Relaxed surfaces of AlCo3Fe2 (P-3m1)

Miller indices refer to the conventional cell with roughly a = 4.0 Å, c = 4.9 Å. A slab's termination, or an adsorbate's site, needn't be the most stable one. Unless it was free, the lattice is the bulk crystal's, which may come from another functional.

A (21-31) slab (9 Al, 27 Co and 18 Fe atoms, net moment 94.3 μB), relaxed in r2SCAN with the first 24 atoms held:
54
Lattice="6.3506 0 0 0.0476 8.5058 0 0 0 24.9196" pbc="T T F"
Al 0.048 5.682 10.246
Fe 6.39 8.5 10.238
Fe 0.056 2.865 10.254
Co 1.895 1.404 10.868
Co 1.982 4.292 10.891
Co 1.962 7.101 10.879
Al 3.829 0.014 11.512
Fe 3.821 2.831 11.504
Fe 3.885 5.703 11.52
Co 5.744 1.433 12.145
Co 5.725 4.242 12.133
Co 5.811 7.13 12.157
Fe 1.317 0.034 12.786
Al 1.308 2.852 12.778
Fe 1.3 5.669 12.77
Co 3.242 1.461 13.423
Co 3.223 4.271 13.411
Co 3.204 7.08 13.399
Fe 5.082 0.001 14.036
Al 5.138 5.689 14.044
Fe 5.146 2.872 14.052
Co 0.635 1.412 14.665
Co 0.721 4.299 14.688
Co 0.702 7.108 14.677
Co 2.914 1.343 7.165
Co 3.251 4.357 7.176
Co 2.96 7.074 7.189
Al 5.039 0.005 7.649
Fe 5.041 2.827 7.744
Fe 5.104 5.716 7.763
Co 0.666 1.356 8.332
Co 0.619 4.27 8.306
Co 0.75 7.166 8.287
Fe 2.576 0.02 9.03
Al 2.534 2.864 8.996
Fe 2.529 5.641 8.988
Co 4.496 1.459 9.618
Co 4.489 4.26 9.614
Co 4.464 7.074 9.603
Al 2.572 0.022 15.283
Fe 2.555 2.835 15.286
Fe 2.623 5.708 15.306
Co 4.487 4.248 15.933
Co 4.505 1.447 15.972
Co 4.573 7.141 15.958
Fe 0.077 0.014 16.578
Al 0.063 2.868 16.647
Fe 0.049 5.666 16.603
Co 2.021 4.285 17.112
Co 1.962 7.085 17.139
Co 2.052 1.457 17.207
Fe 3.835 8.497 17.737
Fe 3.851 2.889 17.757
Al 3.867 5.703 17.795
